Relaxed structures from a DFT study of SiCl4 adsorbed on Ge(110), with one H on each top Ge atom

They can include metastable forms and reference structures, such as a clean host or a free molecule. Learned potentials proposed many of the starting structures, and made any amorphous part.

A slab (Cl4Ge60H24Si), relaxed in r2SCAN+rVV10 with the first 24 atoms held:
89
Lattice="11.9997 0 0 0 11.3135 0 0 0 31" pbc="T T F"
H 2 0.518 5
H 6 0.518 5
H 10 0.518 5
H 0 3.724 5
H 4 3.724 5
H 8 3.724 5
H 2 6.175 5
H 6 6.175 5
H 10 6.175 5
H 0 9.381 5
H 4 9.381 5
H 8 9.381 5
Ge 2 1.414 6.253
Ge 6 1.414 6.253
Ge 10 1.414 6.253
Ge 0 2.828 6.253
Ge 4 2.828 6.253
Ge 8 2.828 6.253
Ge 2 7.071 6.253
Ge 6 7.071 6.253
Ge 10 7.071 6.253
Ge 0 8.485 6.253
Ge 4 8.485 6.253
Ge 8 8.485 6.253
Ge 2 -0.001 8.233
Ge 0 4.243 8.233
Ge 4 4.244 8.232
Ge 8.001 4.244 8.232
Ge 2 5.656 8.233
Ge 6 5.656 8.233
Ge 10.001 5.656 8.233
Ge 0 9.899 8.234
Ge 4 9.899 8.233
Ge 8.001 9.899 8.233
Ge 6 11.311 8.229
Ge 10.001 11.312 8.233
Ge 2 1.413 10.226
Ge 6 1.415 10.215
Ge 10.001 1.413 10.226
Ge 0 2.83 10.227
Ge 4 2.829 10.223
Ge 8.001 2.829 10.223
Ge 2 7.069 10.227
Ge 6 7.068 10.227
Ge 10 7.069 10.227
Ge 0 8.485 10.226
Ge 4 8.485 10.226
Ge 8 8.485 10.226
Ge 2.001 -0.001 12.219
Ge 6.001 0.005 12.205
Ge 10.001 -0.001 12.219
Ge 0.001 4.242 12.223
Ge 4.001 4.238 12.22
Ge 8 4.238 12.219
Ge 2.002 5.655 12.221
Ge 6.001 5.653 12.22
Ge 9.999 5.655 12.221
Ge 0.001 9.899 12.22
Ge 4.002 9.902 12.217
Ge 7.999 9.902 12.217
Ge 2.001 1.426 14.194
Ge 6.001 1.426 14.179
Ge 10.001 1.426 14.194
Ge 0.001 2.811 14.195
Ge 4 2.81 14.194
Ge 8.002 2.81 14.193
Ge 2.003 7.088 14.192
Ge 6.001 7.087 14.19
Ge 9.998 7.088 14.192
Ge 0.001 8.469 14.192
Ge 4.002 8.474 14.192
Ge 7.999 8.474 14.192
H 2 0.526 15.446
H 6.001 0.492 15.401
H 10.002 0.525 15.445
H 0.001 3.707 15.448
H 3.995 3.715 15.439
H 8.007 3.716 15.437
H 2.006 6.192 15.447
H 6.001 6.19 15.444
H 9.995 6.193 15.447
H 0.001 9.366 15.445
H 4.004 9.371 15.445
H 7.997 9.371 15.445
Cl 4.365 1.284 17.914
Cl 7.677 1.285 17.905
Cl 6.019 4.14 17.855
Si 6.022 2.246 18.564
Cl 6.028 2.277 20.585

A slab (Cl4Ge60H24Si), relaxed in r2SCAN+rVV10 with the first 24 atoms held:
89
Lattice="11.9997 0 0 0 11.3135 0 0 0 31" pbc="T T F"
H 2 0.518 5
H 6 0.518 5
H 10 0.518 5
H 0 3.724 5
H 4 3.724 5
H 8 3.724 5
H 2 6.175 5
H 6 6.175 5
H 10 6.175 5
H 0 9.381 5
H 4 9.381 5
H 8 9.381 5
Ge 2 1.414 6.253
Ge 6 1.414 6.253
Ge 10 1.414 6.253
Ge 0 2.828 6.253
Ge 4 2.828 6.253
Ge 8 2.828 6.253
Ge 2 7.071 6.253
Ge 6 7.071 6.253
Ge 10 7.071 6.253
Ge 0 8.485 6.253
Ge 4 8.485 6.253
Ge 8 8.485 6.253
Ge 2.001 -0.001 8.233
Ge 5.999 -0.001 8.233
Ge 10 -0.001 8.234
Ge 0 4.242 8.233
Ge 4 4.243 8.234
Ge 7.999 4.242 8.232
Ge 2 5.656 8.233
Ge 6 5.656 8.234
Ge 10 5.654 8.228
Ge 0 9.901 8.233
Ge 4 9.9 8.233
Ge 7.999 9.901 8.232
Ge 2 1.411 10.227
Ge 5.999 1.411 10.226
Ge 10 1.411 10.229
Ge 0.001 2.827 10.225
Ge 4 2.828 10.227
Ge 7.999 2.827 10.223
Ge 1.999 7.072 10.225
Ge 6 7.072 10.226
Ge 10 7.073 10.213
Ge -0.001 8.488 10.226
Ge 4 8.487 10.226
Ge 8 8.488 10.225
Ge 10 0.003 12.229
Ge -0.001 4.245 12.214
Ge 4 4.244 12.219
Ge 8 4.244 12.212
Ge 2 5.657 12.217
Ge 6 5.658 12.22
Ge 9.999 5.657 12.198
Ge 4 9.899 12.221
Ge 8.002 9.898 12.222
Ge 11.998 9.895 12.227
Ge 1.998 11.311 12.223
Ge 6.001 11.311 12.22
Ge 1.997 1.433 14.192
Ge 6 1.431 14.189
Ge 9.999 1.442 14.2
Ge 0.001 2.825 14.193
Ge 3.999 2.814 14.191
Ge 7.995 2.822 14.188
Ge 2.003 7.082 14.194
Ge 6.001 7.083 14.196
Ge 9.998 7.074 14.173
Ge 4.001 8.468 14.193
Ge 8.003 8.464 14.193
Ge 11.997 8.459 14.199
H 1.994 0.539 15.447
H 6.004 0.537 15.444
H 0.012 3.729 15.44
H 4.001 3.71 15.445
H 7.979 3.728 15.434
H 9.993 6.13 15.388
H 2.012 6.177 15.441
H 6.001 6.186 15.449
H 3.999 9.365 15.447
H 8.011 9.367 15.442
H 9.998 0.549 15.457
H 11.988 9.358 15.45
Cl 11.851 6.852 17.836
Cl 9.879 4.202 17.909
Cl 8.565 7.236 17.955
Si 10.122 6.098 18.568
Cl 10.194 6.103 20.588

A slab (Cl4Ge60H24Si), relaxed in r2SCAN+rVV10 with the first 24 atoms held:
89
Lattice="11.9997 0 0 0 11.3135 0 0 0 31" pbc="T T F"
H 2 0.518 5
H 6 0.518 5
H 10 0.518 5
H 0 3.724 5
H 4 3.724 5
H 8 3.724 5
H 2 6.175 5
H 6 6.175 5
H 10 6.175 5
H 0 9.381 5
H 4 9.381 5
H 8 9.381 5
Ge 2 1.414 6.253
Ge 6 1.414 6.253
Ge 10 1.414 6.253
Ge 0 2.828 6.253
Ge 4 2.828 6.253
Ge 8 2.828 6.253
Ge 2 7.071 6.253
Ge 6 7.071 6.253
Ge 10 7.071 6.253
Ge 0 8.485 6.253
Ge 4 8.485 6.253
Ge 8 8.485 6.253
Ge 2 0 8.234
Ge 5.999 0 8.232
Ge 10 0 8.233
Ge 0 4.244 8.232
Ge 3.999 4.244 8.232
Ge 8 4.243 8.235
Ge 2 5.656 8.233
Ge 5.999 5.655 8.233
Ge 10 5.655 8.233
Ge -0.001 9.899 8.234
Ge 4 9.9 8.234
Ge 8 9.902 8.228
Ge 1.999 1.416 10.227
Ge 5.998 1.417 10.223
Ge 10 1.417 10.223
Ge -0.001 2.833 10.226
Ge 3.999 2.833 10.226
Ge 7.999 2.832 10.23
Ge 1.999 7.069 10.226
Ge 6 7.067 10.227
Ge 9.998 7.067 10.227
Ge -0.001 8.483 10.226
Ge 4 8.483 10.226
Ge 7.999 8.483 10.212
Ge 1.999 -0.001 12.219
Ge 4 4.246 12.222
Ge 7.999 4.238 12.234
Ge 11.997 4.246 12.222
Ge 1.999 5.658 12.222
Ge 6.002 5.66 12.229
Ge 9.996 5.659 12.228
Ge -0.001 9.899 12.218
Ge 3.999 9.899 12.217
Ge 7.999 9.9 12.195
Ge 5.999 11.312 12.21
Ge 9.999 11.312 12.211
Ge 1.999 1.429 14.191
Ge 5.994 1.416 14.19
Ge 10.004 1.417 14.189
Ge 4.001 2.81 14.19
Ge 7.998 2.795 14.204
Ge 11.997 2.81 14.19
Ge 1.998 7.089 14.193
Ge 6.002 7.099 14.199
Ge 9.995 7.098 14.199
Ge -0.001 8.475 14.196
Ge 3.997 8.476 14.195
Ge 7.999 8.487 14.171
H 1.998 0.533 15.445
H 5.973 0.506 15.432
H 10.024 0.508 15.432
H 4.006 3.702 15.446
H 11.992 3.704 15.445
H 2 6.193 15.447
H 0.004 9.375 15.448
H 3.989 9.379 15.443
H 8 9.434 15.383
H 7.998 3.687 15.462
H 6.013 6.204 15.453
H 9.983 6.203 15.453
Cl 8.001 0.237 17.849
Cl 6.254 8.744 17.878
Cl 9.565 8.639 17.954
Si 7.925 9.659 18.56
Cl 7.879 9.706 20.58

A slab (Cl4Ge60H24Si), relaxed in r2SCAN+rVV10 with the first 24 atoms held:
89
Lattice="11.9997 0 0 0 11.3135 0 0 0 31" pbc="T T F"
H 2 0.518 5
H 6 0.518 5
H 10 0.518 5
H 0 3.724 5
H 4 3.724 5
H 8 3.724 5
H 2 6.175 5
H 6 6.175 5
H 10 6.175 5
H 0 9.381 5
H 4 9.381 5
H 8 9.381 5
Ge 2 1.414 6.253
Ge 6 1.414 6.253
Ge 10 1.414 6.253
Ge 0 2.828 6.253
Ge 4 2.828 6.253
Ge 8 2.828 6.253
Ge 2 7.071 6.253
Ge 6 7.071 6.253
Ge 10 7.071 6.253
Ge 0 8.485 6.253
Ge 4 8.485 6.253
Ge 8 8.485 6.253
Ge 2 -0.001 8.234
Ge 10 -0.001 8.234
Ge 0 4.243 8.233
Ge 3.999 4.244 8.232
Ge 8.001 4.244 8.232
Ge 2 5.656 8.233
Ge 6 5.656 8.233
Ge 10 5.656 8.233
Ge 0 9.899 8.234
Ge 4 9.899 8.233
Ge 8.001 9.899 8.233
Ge 6 11.311 8.229
Ge 2 1.414 10.226
Ge 6 1.416 10.215
Ge 10 1.414 10.226
Ge 0 2.83 10.227
Ge 4 2.83 10.223
Ge 8 2.83 10.223
Ge 2 7.069 10.227
Ge 6 7.069 10.226
Ge 10 7.069 10.227
Ge 0 8.485 10.226
Ge 4 8.485 10.226
Ge 8 8.485 10.226
Ge 2 0 12.22
Ge 6 0.005 12.206
Ge 10 0 12.22
Ge 0 4.242 12.223
Ge 4 4.239 12.219
Ge 8 4.239 12.219
Ge 2.002 5.655 12.221
Ge 6 5.654 12.22
Ge 9.998 5.655 12.221
Ge 0 9.899 12.22
Ge 4.002 9.902 12.218
Ge 7.998 9.902 12.218
Ge 2 1.427 14.194
Ge 6 1.427 14.181
Ge 9.999 1.427 14.194
Ge 0 2.811 14.195
Ge 3.999 2.811 14.193
Ge 8.001 2.811 14.193
Ge 2.002 7.088 14.192
Ge 6 7.088 14.19
Ge 9.997 7.088 14.192
Ge 0 8.469 14.192
Ge 4.002 8.474 14.191
Ge 7.998 8.474 14.191
H 2 0.527 15.446
H 6 0.495 15.404
H 10 0.527 15.446
H 0 3.707 15.449
H 3.994 3.718 15.437
H 8.005 3.718 15.437
H 2.006 6.192 15.447
H 6 6.19 15.443
H 9.994 6.192 15.447
H 0 9.366 15.445
H 4.003 9.371 15.445
H 7.996 9.371 15.445
Cl 5.996 4.194 17.846
Cl 4.343 1.337 17.918
Cl 7.655 1.339 17.918
Si 5.998 2.305 18.567
Cl 5.997 2.35 20.587
